Relaxed crystal structures

HfCo3Be2 (P6/mmm), relaxed in r2SCAN:
{"group": "P6/mmm", "cell": {"a": 4.798, "c": 3.383}, "sites": [["Hf", "1a", 0, 0, 0], ["Co", "3g", 0.5, 0, 0.5], ["Be", "2c", "1/3", "2/3", 0]]}

ThCo3Cu2 (P6/mmm), relaxed in r2SCAN:
{"group": "P6/mmm", "cell": {"a": 4.96, "c": 4.087}, "sites": [["Th", "1a", 0, 0, 0], ["Co", "3g", 0.5, 0, 0.5], ["Cu", "2c", "1/3", "2/3", 0]]}

LuCo3Cu2 (P6/mmm), relaxed in r2SCAN:
{"group": "P6/mmm", "cell": {"a": 4.796, "c": 4.108}, "sites": [["Lu", "1a", 0, 0, 0], ["Co", "3g", 0.5, 0, 0.5], ["Cu", "2c", "1/3", "2/3", 0]]}
